Relaxed structures from a DFT study of the etch step (*Si)SiCl3 + HCl(g) → *SiH + SiCl4(g) (HCl breaking the last Si-Si back bond; once the site has reacted with 2 HCl) on Si0.5Ge0.5(100)-(2×1), with one Cl on each dimer atom

They can include metastable forms and reference structures, such as a clean host or a free molecule. Learned potentials proposed many of the starting structures, and made any amorphous part.

A slab (Cl10Ge28H18Si28), relaxed in r2SCAN+rVV10 with the first 32 atoms held:
84
Lattice="11.0667 0 0 0 11.0667 0 0 0 25" pbc="T T F"
H 3.596 0.844 6.008
H 9.13 0.837 6.005
H 4.705 1.918 6.013
H 10.255 1.961 6.027
H 0.814 3.578 6.035
H 6.37 3.603 6.013
H 1.926 4.693 6.019
H 7.489 4.716 6.039
H 9.122 6.337 6.039
H 3.593 6.367 6
H 4.722 7.495 6.027
H 10.248 7.492 6.04
H 0.82 9.111 6.042
H 6.348 9.117 6.04
H 1.931 10.231 6.012
H 7.464 10.232 6.009
Ge 2.767 0 6.954
Ge 8.3 0 6.954
Si 0 2.767 6.954
Ge 5.533 2.767 6.954
Ge 2.767 5.533 6.954
Si 8.3 5.533 6.954
Si 0 8.3 6.954
Si 5.533 8.3 6.954
Si 1.383 1.383 8.337
Ge 6.917 1.383 8.337
Si 4.15 4.15 8.337
Ge 9.683 4.15 8.337
Si 1.383 6.917 8.337
Si 6.917 6.917 8.337
Ge 4.15 9.683 8.337
Ge 9.683 9.683 8.337
Si 2.728 2.801 9.66
Si 0.001 5.534 9.704
Ge 5.538 5.545 9.727
Ge 2.771 8.281 9.731
Si 8.259 8.283 9.693
Si 5.554 11.026 9.694
Ge 0.008 0.043 9.757
Ge 8.326 2.764 9.783
Ge 4.12 1.346 10.952
Si 1.423 9.698 11.048
Si 1.344 4.145 11.063
Si 6.938 4.187 11.086
Ge 9.601 6.881 11.072
Si 9.706 1.406 11.197
Ge 4.193 6.957 11.229
Ge 6.893 9.633 11.151
Ge 5.56 2.72 12.302
Ge 0.018 8.319 12.347
Si 2.798 11.043 12.38
Si 0.037 2.788 12.513
Ge 2.697 5.515 12.499
Si 8.197 5.532 12.541
Ge 8.338 11.027 12.561
Si 5.553 8.334 12.725
Si 1.458 1.345 13.749
Ge 4.175 4.073 13.718
Si 9.84 9.683 13.837
Ge 6.838 1.354 13.87
Ge 9.698 4.21 13.883
Ge 1.331 6.971 13.905
Si 4.11 9.802 13.943
Si 6.974 6.948 14.089
H 5.247 4.974 14.32
Ge 3.244 2.278 15.041
Si 0.51 10.694 15.026
Si 4.982 0.572 15.144
Si 10.612 6.028 15.143
Ge 8.996 7.875 15.117
Ge 2.199 8.919 15.105
Ge 7.995 3.034 15.158
H 6.902 4.071 15.439
Si 6.008 6.559 16.243
Cl 4.214 5.671 16.645
Cl 5.735 8.51 16.768
Cl 0.158 0.206 16.947
Cl 2.597 2.762 17.045
Cl 5.427 0.5 17.146
Cl 8.643 2.367 17.096
Cl 0.034 5.506 17.058
Cl 2.379 8.563 17.229
Cl 9.017 8.625 17.156
Cl 7.347 5.72 17.533

A slab (Cl10Ge28H18Si28), relaxed in r2SCAN+rVV10 with the first 32 atoms held:
84
Lattice="11.0667 0 0 0 11.0667 0 0 0 27.5" pbc="T T F"
H 3.596 0.844 6.008
H 9.13 0.837 6.005
H 4.705 1.918 6.013
H 10.255 1.961 6.027
H 0.814 3.578 6.035
H 6.37 3.603 6.013
H 1.926 4.693 6.019
H 7.489 4.716 6.039
H 9.122 6.337 6.039
H 3.593 6.367 6
H 4.722 7.495 6.027
H 10.248 7.492 6.04
H 0.82 9.111 6.042
H 6.348 9.117 6.04
H 1.931 10.231 6.012
H 7.464 10.232 6.009
Ge 2.767 0 6.954
Ge 8.3 0 6.954
Si 0 2.767 6.954
Ge 5.533 2.767 6.954
Ge 2.767 5.533 6.954
Si 8.3 5.533 6.954
Si 0 8.3 6.954
Si 5.533 8.3 6.954
Si 1.383 1.383 8.337
Ge 6.917 1.383 8.337
Si 4.15 4.15 8.337
Ge 9.683 4.15 8.337
Si 1.383 6.917 8.337
Si 6.917 6.917 8.337
Ge 4.15 9.683 8.337
Ge 9.683 9.683 8.337
Si 2.729 2.8 9.66
Si 0.001 5.534 9.704
Ge 5.538 5.545 9.727
Ge 2.772 8.28 9.73
Si 8.259 8.283 9.692
Si 5.555 11.025 9.693
Ge 0.008 0.043 9.757
Ge 8.327 2.764 9.783
Ge 4.119 1.344 10.951
Si 1.422 9.696 11.047
Si 1.344 4.144 11.063
Si 6.937 4.186 11.086
Ge 9.6 6.88 11.072
Si 9.707 1.405 11.198
Ge 4.192 6.956 11.229
Ge 6.893 9.633 11.151
Ge 5.559 2.718 12.301
Ge 0.017 8.319 12.348
Si 2.797 11.042 12.379
Si 0.038 2.789 12.513
Ge 2.697 5.515 12.499
Si 8.197 5.531 12.542
Ge 8.337 11.026 12.561
Si 5.552 8.334 12.725
Si 1.458 1.344 13.748
Ge 4.172 4.069 13.715
Si 9.838 9.682 13.837
Ge 6.838 1.352 13.871
Ge 9.699 4.209 13.883
Ge 1.331 6.97 13.907
Si 4.108 9.802 13.943
Si 6.972 6.947 14.089
H 5.246 4.968 14.317
Ge 3.243 2.277 15.042
Si 0.508 10.695 15.026
Si 4.982 0.571 15.146
Si 10.611 6.027 15.145
Ge 8.994 7.874 15.118
Ge 2.198 8.919 15.106
Ge 7.997 3.034 15.158
H 6.903 4.073 15.432
Si 5.999 6.56 16.239
Cl 4.196 5.684 16.631
Cl 5.732 8.511 16.767
Cl 0.152 0.207 16.947
Cl 2.595 2.761 17.045
Cl 5.424 0.502 17.148
Cl 8.636 2.369 17.099
Cl 0.027 5.503 17.061
Cl 2.375 8.568 17.231
Cl 9.018 8.616 17.16
Cl 7.324 5.713 17.536

A slab (Cl11Ge28H19Si28), relaxed in r2SCAN+rVV10 with the first 32 atoms held:
86
Lattice="11.0667 0 0 0 11.0667 0 0 0 27.5" pbc="T T F"
H 3.596 0.844 6.008
H 9.13 0.837 6.005
H 4.705 1.918 6.013
H 10.255 1.961 6.027
H 0.814 3.578 6.035
H 6.37 3.603 6.013
H 1.926 4.693 6.019
H 7.489 4.716 6.039
H 9.122 6.337 6.039
H 3.593 6.367 6
H 4.722 7.495 6.027
H 10.248 7.492 6.04
H 0.82 9.111 6.042
H 6.348 9.117 6.04
H 1.931 10.231 6.012
H 7.464 10.232 6.009
Ge 2.767 0 6.954
Ge 8.3 0 6.954
Si 0 2.767 6.954
Ge 5.533 2.767 6.954
Ge 2.767 5.533 6.954
Si 8.3 5.533 6.954
Si 0 8.3 6.954
Si 5.533 8.3 6.954
Si 1.383 1.383 8.337
Ge 6.917 1.383 8.337
Si 4.15 4.15 8.337
Ge 9.683 4.15 8.337
Si 1.383 6.917 8.337
Si 6.917 6.917 8.337
Ge 4.15 9.683 8.337
Ge 9.683 9.683 8.337
Si 2.74 2.797 9.655
Si 0.002 5.539 9.704
Ge 5.542 5.541 9.724
Ge 2.765 8.287 9.736
Si 8.253 8.294 9.696
Si 5.558 11.022 9.696
Ge 0.002 0.039 9.754
Ge 8.33 2.753 9.782
Ge 4.125 1.337 10.955
Si 1.367 4.153 11.046
Si 6.932 4.166 11.078
Ge 9.598 6.895 11.069
Si 1.403 9.699 11.057
Si 9.689 1.376 11.204
Ge 4.213 6.972 11.219
Ge 6.902 9.653 11.173
Ge 5.579 2.688 12.315
Si 0.056 2.765 12.448
Ge 11.048 8.347 12.377
Si 2.791 11.04 12.376
Ge 2.724 5.535 12.482
Si 8.186 5.531 12.51
Ge 8.327 11.023 12.641
Si 5.567 8.345 12.734
Si 1.433 1.339 13.726
Ge 4.177 4.057 13.686
Ge 9.755 4.211 13.77
Ge 1.365 7.006 13.869
Si 4.108 9.819 13.944
Ge 6.823 1.36 13.978
Si 9.798 9.646 13.95
Si 6.967 6.919 14.097
H 5.282 4.869 14.355
Ge 3.193 2.308 15.013
Si 0.504 10.707 15.037
Ge 8.047 3.147 15.083
Si 10.697 5.963 15.065
Ge 2.197 8.95 15.119
Si 4.898 0.594 15.196
Ge 9.022 7.724 15.165
H 7.02 4.257 15.297
Cl 3.812 5.984 16.239
Si 5.77 6.581 16.158
Cl 8.08 10.791 16.461
Cl 5.733 8.521 16.781
H 8.406 0.94 16.864
Cl 0.192 5.373 16.937
Cl 0.232 0.291 16.957
Cl 2.598 2.888 17.005
Cl 8.748 2.825 17.147
Cl 5.011 0.47 17.241
Cl 9.062 7.956 17.325
Cl 2.331 8.687 17.265
Cl 6.695 5.487 17.6

A slab (Cl11Ge28H19Si28), relaxed in r2SCAN+rVV10 with the first 32 atoms held:
86
Lattice="11.0667 0 0 0 11.0667 0 0 0 27.5" pbc="T T F"
H 3.596 0.844 6.008
H 9.13 0.837 6.005
H 4.705 1.918 6.013
H 10.255 1.961 6.027
H 0.814 3.578 6.035
H 6.37 3.603 6.013
H 1.926 4.693 6.019
H 7.489 4.716 6.039
H 9.122 6.337 6.039
H 3.593 6.367 6
H 4.722 7.495 6.027
H 10.248 7.492 6.04
H 0.82 9.111 6.042
H 6.348 9.117 6.04
H 1.931 10.231 6.012
H 7.464 10.232 6.009
Ge 2.767 0 6.954
Ge 8.3 0 6.954
Si 0 2.767 6.954
Ge 5.533 2.767 6.954
Ge 2.767 5.533 6.954
Si 8.3 5.533 6.954
Si 0 8.3 6.954
Si 5.533 8.3 6.954
Si 1.383 1.383 8.337
Ge 6.917 1.383 8.337
Si 4.15 4.15 8.337
Ge 9.683 4.15 8.337
Si 1.383 6.917 8.337
Si 6.917 6.917 8.337
Ge 4.15 9.683 8.337
Ge 9.683 9.683 8.337
Si 2.741 2.796 9.656
Si 0.001 5.54 9.704
Ge 5.544 5.538 9.724
Ge 2.765 8.287 9.735
Si 8.253 8.295 9.695
Si 5.559 11.022 9.696
Ge -0.001 0.042 9.754
Ge 8.33 2.753 9.783
Ge 4.128 1.338 10.956
Si 1.364 4.15 11.044
Si 6.933 4.165 11.083
Ge 9.597 6.896 11.069
Si 1.401 9.7 11.052
Si 9.687 1.377 11.208
Ge 4.213 6.97 11.216
Ge 6.904 9.653 11.175
Ge 5.587 2.68 12.323
Ge 11.049 8.348 12.374
Si 2.788 11.041 12.369
Si 0.052 2.769 12.453
Ge 2.724 5.531 12.475
Si 8.192 5.529 12.511
Ge 8.323 11.027 12.647
Si 5.565 8.343 12.731
Si 1.434 1.341 13.722
Ge 4.181 4.059 13.678
Ge 9.741 4.202 13.781
Ge 1.364 7.001 13.86
Si 9.805 9.656 13.947
Si 4.103 9.818 13.934
Ge 6.833 1.367 13.997
Si 6.972 6.921 14.094
H 5.286 4.88 14.337
Ge 3.194 2.314 15.007
Si 0.514 10.707 15.04
Ge 8.065 3.132 15.134
Si 10.703 5.956 15.063
Ge 9.034 7.728 15.148
Ge 2.197 8.939 15.11
Si 4.89 0.592 15.185
H 7.016 4.234 15.304
Si 5.801 6.549 16.163
Cl 3.847 5.947 16.267
Cl 8.118 10.978 16.626
H 7.493 9.852 16.726
Cl 5.685 8.498 16.812
Cl 0.215 5.419 16.944
Cl 0.265 0.278 16.961
Cl 2.592 2.888 16.998
Cl 8.84 2.848 17.127
Cl 4.966 0.432 17.232
Cl 9.06 7.991 17.316
Cl 2.323 8.651 17.253
Cl 6.755 5.497 17.611

A slab (Cl11Ge28H19Si28), relaxed in r2SCAN+rVV10 with the first 32 atoms held:
86
Lattice="11.0667 0 0 0 11.0667 0 0 0 27.5" pbc="T T F"
H 3.596 0.844 6.008
H 9.13 0.837 6.005
H 4.705 1.918 6.013
H 10.255 1.961 6.027
H 0.814 3.578 6.035
H 6.37 3.603 6.013
H 1.926 4.693 6.019
H 7.489 4.716 6.039
H 9.122 6.337 6.039
H 3.593 6.367 6
H 4.722 7.495 6.027
H 10.248 7.492 6.04
H 0.82 9.111 6.042
H 6.348 9.117 6.04
H 1.931 10.231 6.012
H 7.464 10.232 6.009
Ge 2.767 0 6.954
Ge 8.3 0 6.954
Si 0 2.767 6.954
Ge 5.533 2.767 6.954
Ge 2.767 5.533 6.954
Si 8.3 5.533 6.954
Si 0 8.3 6.954
Si 5.533 8.3 6.954
Si 1.383 1.383 8.337
Ge 6.917 1.383 8.337
Si 4.15 4.15 8.337
Ge 9.683 4.15 8.337
Si 1.383 6.917 8.337
Si 6.917 6.917 8.337
Ge 4.15 9.683 8.337
Ge 9.683 9.683 8.337
Si 2.738 2.801 9.655
Si 0.003 5.535 9.692
Ge 5.537 5.54 9.733
Ge 2.781 8.272 9.729
Si 8.253 8.283 9.695
Si 5.554 11.02 9.707
Ge 0.006 0.048 9.753
Ge 8.322 2.77 9.783
Ge 4.138 1.369 10.966
Si 1.357 4.157 11.042
Si 1.429 9.698 11.025
Si 6.938 4.188 11.101
Ge 9.604 6.875 11.058
Si 9.706 1.418 11.192
Ge 4.176 6.929 11.245
Ge 6.874 9.601 11.177
Ge 0.02 8.322 12.315
Si 2.811 11.036 12.349
Ge 5.547 2.76 12.357
Si 0.073 2.805 12.481
Ge 2.653 5.521 12.536
Si 8.222 5.523 12.541
Ge 8.309 11.049 12.534
Si 5.545 8.255 12.768
Si 1.468 1.34 13.706
Ge 4.126 4.091 13.792
Si 9.815 9.69 13.751
Ge 6.85 1.373 13.89
Ge 9.778 4.239 13.861
Ge 1.295 7.016 13.942
Si 4.104 9.782 13.907
Si 6.982 6.843 14.148
H 5.099 5.039 14.49
Ge 3.269 2.192 15.038
Si 0.448 10.733 14.952
Si 5.023 0.488 15.143
Ge 8.097 3.04 15.117
Ge 8.922 7.952 15.077
Ge 2.163 9.01 15.095
H 7.099 4.203 15.233
Si 10.566 6.088 15.191
Cl 2.861 5.84 16.302
Si 6.363 6.113 16.414
H 2.665 4.598 16.682
Cl 0.001 0.316 16.831
Cl 8.555 9.11 16.887
Cl 5.358 7.796 16.974
Cl 5.439 0.157 17.117
Cl 8.511 2.452 17.14
Cl 2.58 2.585 17.091
Cl 10.978 5.402 17.076
Cl 5.434 4.426 17.157
Cl 2.327 8.897 17.256
Cl 8.024 6.012 17.586

A slab (Cl11Ge28H19Si28), relaxed in r2SCAN+rVV10 with the first 32 atoms held:
86
Lattice="11.0667 0 0 0 11.0667 0 0 0 27.5" pbc="T T F"
H 3.596 0.844 6.008
H 9.13 0.837 6.005
H 4.705 1.918 6.013
H 10.255 1.961 6.027
H 0.814 3.578 6.035
H 6.37 3.603 6.013
H 1.926 4.693 6.019
H 7.489 4.716 6.039
H 9.122 6.337 6.039
H 3.593 6.367 6
H 4.722 7.495 6.027
H 10.248 7.492 6.04
H 0.82 9.111 6.042
H 6.348 9.117 6.04
H 1.931 10.231 6.012
H 7.464 10.232 6.009
Ge 2.767 0 6.954
Ge 8.3 0 6.954
Si 0 2.767 6.954
Ge 5.533 2.767 6.954
Ge 2.767 5.533 6.954
Si 8.3 5.533 6.954
Si 0 8.3 6.954
Si 5.533 8.3 6.954
Si 1.383 1.383 8.337
Ge 6.917 1.383 8.337
Si 4.15 4.15 8.337
Ge 9.683 4.15 8.337
Si 1.383 6.917 8.337
Si 6.917 6.917 8.337
Ge 4.15 9.683 8.337
Ge 9.683 9.683 8.337
Si 2.73 2.8 9.661
Si 0.001 5.534 9.703
Ge 5.538 5.545 9.727
Ge 2.772 8.281 9.73
Si 8.258 8.283 9.693
Si 5.554 11.025 9.694
Ge 0.008 0.043 9.757
Ge 8.328 2.764 9.783
Ge 4.119 1.343 10.954
Si 1.423 9.698 11.048
Si 1.345 4.145 11.063
Si 6.937 4.184 11.085
Ge 9.601 6.879 11.072
Si 9.706 1.404 11.197
Ge 4.193 6.959 11.23
Ge 6.892 9.632 11.152
Ge 5.561 2.716 12.303
Ge 0.021 8.317 12.347
Si 2.797 11.042 12.382
Si 0.039 2.787 12.51
Ge 2.698 5.516 12.5
Si 8.193 5.532 12.54
Ge 8.338 11.025 12.56
Si 5.553 8.336 12.726
Si 1.458 1.347 13.749
Ge 4.178 4.073 13.717
Si 9.839 9.678 13.835
Ge 6.839 1.348 13.875
Ge 9.703 4.213 13.874
Ge 1.336 6.973 13.909
Si 4.109 9.804 13.946
Si 6.97 6.947 14.089
H 5.257 4.974 14.31
Ge 3.243 2.281 15.044
Si 0.506 10.695 15.023
Si 4.979 0.572 15.15
Ge 7.997 3.041 15.142
Si 10.614 6.027 15.142
Ge 8.993 7.868 15.112
Ge 2.199 8.923 15.114
H 6.908 4.079 15.428
Si 5.986 6.572 16.24
Cl 4.169 5.712 16.606
Cl 5.735 8.522 16.772
Cl 0.13 0.209 16.941
Cl 2.597 2.768 17.044
Cl 8.664 2.432 17.105
Cl 0.024 5.507 17.06
Cl 9.001 8.605 17.15
Cl 5.421 0.504 17.154
Cl 2.377 8.588 17.24
Cl 7.294 5.71 17.543
H 8.178 0.414 18.486
Cl 8.065 10.964 19.657

A slab (Cl7Ge28H19Si27), relaxed in r2SCAN+rVV10 with the first 32 atoms held:
81
Lattice="11.0667 0 0 0 11.0667 0 0 0 27.5" pbc="T T F"
H 3.596 0.844 6.008
H 9.13 0.837 6.005
H 4.705 1.918 6.013
H 10.255 1.961 6.027
H 0.814 3.578 6.035
H 6.37 3.603 6.013
H 1.926 4.693 6.019
H 7.489 4.716 6.039
H 9.122 6.337 6.039
H 3.593 6.367 6
H 4.722 7.495 6.027
H 10.248 7.492 6.04
H 0.82 9.111 6.042
H 6.348 9.117 6.04
H 1.931 10.231 6.012
H 7.464 10.232 6.009
Ge 2.767 0 6.954
Ge 8.3 0 6.954
Si 0 2.767 6.954
Ge 5.533 2.767 6.954
Ge 2.767 5.533 6.954
Si 8.3 5.533 6.954
Si 0 8.3 6.954
Si 5.533 8.3 6.954
Si 1.383 1.383 8.337
Ge 6.917 1.383 8.337
Si 4.15 4.15 8.337
Ge 9.683 4.15 8.337
Si 1.383 6.917 8.337
Si 6.917 6.917 8.337
Ge 4.15 9.683 8.337
Ge 9.683 9.683 8.337
Si 2.733 2.8 9.666
Si 0.036 5.515 9.699
Ge 5.535 5.533 9.713
Ge 2.754 8.276 9.737
Si 8.267 8.294 9.676
Si 5.541 11.065 9.713
Ge 0.002 0.043 9.757
Ge 8.33 2.741 9.783
Ge 4.13 1.412 11.021
Ge 9.648 6.894 11.006
Si 1.354 4.108 11.093
Si 6.937 4.17 11.06
Si 1.402 9.701 11.058
Ge 6.924 9.679 11.122
Si 9.714 1.397 11.219
Ge 4.168 6.917 11.208
Ge 5.562 2.818 12.418
Si 8.261 5.528 12.396
Ge 11.05 8.329 12.37
Si 2.769 11.063 12.375
Ge 2.705 5.462 12.549
Si 0.042 2.751 12.566
Si 5.565 8.334 12.577
Ge 8.349 11.045 12.617
Ge 9.667 4.222 13.848
Si 7.02 6.947 13.813
Si 4.134 9.766 13.804
Si 1.407 1.249 13.852
Ge 6.838 1.394 13.922
Ge 4.099 4.038 13.925
Ge 1.293 6.929 13.876
Si 9.806 9.643 13.932
H 6.233 6.145 14.783
H 4.866 4.883 14.942
Ge 2.321 8.8 15.021
Si 5.009 0.431 15.125
Ge 3.226 2.126 15.115
Si 10.556 6.032 15.139
Ge 8.849 7.801 15.086
Si 0.56 10.517 15.116
Ge 8.056 3.032 15.228
H 7.105 4.037 15.893
Cl 9.095 2.042 16.835
Cl 2.917 8.232 17.024
Cl 5.5 11.003 17.049
Cl 2.714 2.696 17.136
Cl 11 5.521 17.068
Cl 8.211 8.264 17.1
Cl 0.323 10.785 17.132

A slab (Cl7Ge28H19Si27), relaxed in r2SCAN+rVV10 with the first 32 atoms held:
81
Lattice="11.0667 0 0 0 11.0667 0 0 0 27.5" pbc="T T F"
H 3.596 0.844 6.008
H 9.13 0.837 6.006
H 4.704 1.918 6.013
H 10.255 1.961 6.027
H 0.814 3.578 6.035
H 6.37 3.603 6.013
H 1.926 4.693 6.019
H 7.489 4.716 6.039
H 9.122 6.337 6.039
H 3.593 6.368 6
H 4.722 7.494 6.027
H 10.248 7.492 6.04
H 0.82 9.111 6.042
H 6.348 9.117 6.04
H 1.931 10.231 6.012
H 7.464 10.232 6.009
Ge 2.767 0 6.954
Ge 8.3 0 6.954
Si 0 2.767 6.954
Ge 5.533 2.767 6.954
Ge 2.767 5.533 6.954
Si 8.3 5.533 6.954
Si 0 8.3 6.954
Si 5.533 8.3 6.954
Si 1.383 1.383 8.337
Ge 6.917 1.383 8.337
Si 4.15 4.15 8.337
Ge 9.683 4.15 8.337
Si 1.383 6.917 8.337
Si 6.917 6.917 8.337
Ge 4.15 9.683 8.337
Ge 9.683 9.683 8.337
Si 2.733 2.797 9.665
Si 0.037 5.515 9.699
Ge 5.535 5.534 9.713
Ge 2.754 8.277 9.737
Si 8.266 8.295 9.675
Si 5.542 11.065 9.714
Ge 0.001 0.043 9.757
Ge 8.331 2.741 9.783
Ge 4.129 1.41 11.022
Ge 9.65 6.895 11.006
Si 1.354 4.105 11.094
Si 6.936 4.17 11.058
Si 1.403 9.703 11.058
Ge 6.925 9.679 11.124
Si 9.715 1.396 11.221
Ge 4.166 6.916 11.209
Ge 5.56 2.818 12.416
Si 8.26 5.529 12.392
Ge 11.05 8.331 12.371
Si 2.766 11.062 12.379
Ge 2.705 5.461 12.548
Si 0.043 2.751 12.569
Si 5.565 8.334 12.577
Ge 8.348 11.047 12.619
Ge 9.665 4.225 13.844
Si 7.02 6.945 13.81
Si 4.135 9.765 13.805
Si 1.405 1.248 13.857
Ge 6.836 1.397 13.922
Ge 4.098 4.036 13.925
Ge 1.293 6.928 13.875
Si 9.806 9.646 13.935
H 6.238 6.138 14.781
H 4.864 4.877 14.943
Ge 2.325 8.795 15.022
Si 5.011 0.43 15.124
Ge 3.227 2.124 15.118
Si 10.555 6.033 15.138
Ge 8.848 7.802 15.086
Si 0.565 10.513 15.123
Ge 8.065 3.026 15.227
H 7.13 4.015 15.934
Cl 9.144 1.999 16.788
Cl 2.934 8.213 17.018
Cl 5.506 11 17.046
Cl 2.719 2.688 17.143
Cl 10.996 5.516 17.067
Cl 8.207 8.263 17.101
Cl 0.343 10.767 17.143

A slab (Cl7Ge28H19Si27), relaxed in r2SCAN+rVV10 with the first 32 atoms held:
81
Lattice="11.0667 0 0 0 11.0667 0 0 0 27.5" pbc="T T F"
H 3.596 0.844 6.008
H 9.13 0.837 6.005
H 4.705 1.918 6.013
H 10.255 1.961 6.027
H 0.814 3.578 6.035
H 6.37 3.603 6.013
H 1.926 4.693 6.019
H 7.489 4.716 6.039
H 9.122 6.337 6.039
H 3.593 6.367 6
H 4.722 7.495 6.027
H 10.248 7.492 6.04
H 0.82 9.111 6.042
H 6.348 9.117 6.04
H 1.931 10.231 6.012
H 7.464 10.232 6.009
Ge 2.767 0 6.954
Ge 8.3 0 6.954
Si 0 2.767 6.954
Ge 5.533 2.767 6.954
Ge 2.767 5.533 6.954
Si 8.3 5.533 6.954
Si 0 8.3 6.954
Si 5.533 8.3 6.954
Si 1.383 1.383 8.337
Ge 6.917 1.383 8.337
Si 4.15 4.15 8.337
Ge 9.683 4.15 8.337
Si 1.383 6.917 8.337
Si 6.917 6.917 8.337
Ge 4.15 9.683 8.337
Ge 9.683 9.683 8.337
Si 2.734 2.798 9.665
Si 0.037 5.515 9.699
Ge 5.534 5.533 9.713
Ge 2.754 8.277 9.737
Si 8.266 8.295 9.675
Si 5.542 11.065 9.715
Ge 0.002 0.043 9.758
Ge 8.331 2.74 9.784
Ge 4.128 1.409 11.021
Ge 9.65 6.896 11.004
Si 1.355 4.104 11.094
Si 6.935 4.169 11.058
Si 1.402 9.702 11.059
Ge 6.926 9.678 11.124
Si 9.715 1.396 11.222
Ge 4.166 6.915 11.209
Ge 5.557 2.818 12.416
Si 8.26 5.531 12.39
Ge 11.047 8.332 12.372
Si 2.765 11.062 12.38
Ge 2.705 5.46 12.547
Si 0.044 2.749 12.57
Si 5.565 8.333 12.577
Ge 8.349 11.046 12.622
Ge 9.665 4.227 13.84
Si 7.02 6.944 13.811
Si 4.135 9.764 13.803
Si 1.404 1.245 13.862
Ge 6.834 1.397 13.92
Ge 4.097 4.035 13.926
Ge 1.292 6.927 13.871
Si 9.807 9.646 13.941
H 6.239 6.137 14.781
H 4.867 4.877 14.941
Ge 2.329 8.789 15.018
Si 5.01 0.429 15.124
Ge 3.226 2.123 15.119
Si 10.556 6.032 15.136
Ge 8.848 7.8 15.087
Si 0.569 10.506 15.128
Ge 8.075 3.018 15.223
H 7.154 3.994 15.969
Cl 9.191 1.961 16.737
Cl 2.944 8.199 17.01
Cl 5.507 10.996 17.045
Cl 2.716 2.685 17.145
Cl 10.997 5.511 17.064
Cl 8.207 8.255 17.103
Cl 0.362 10.743 17.153
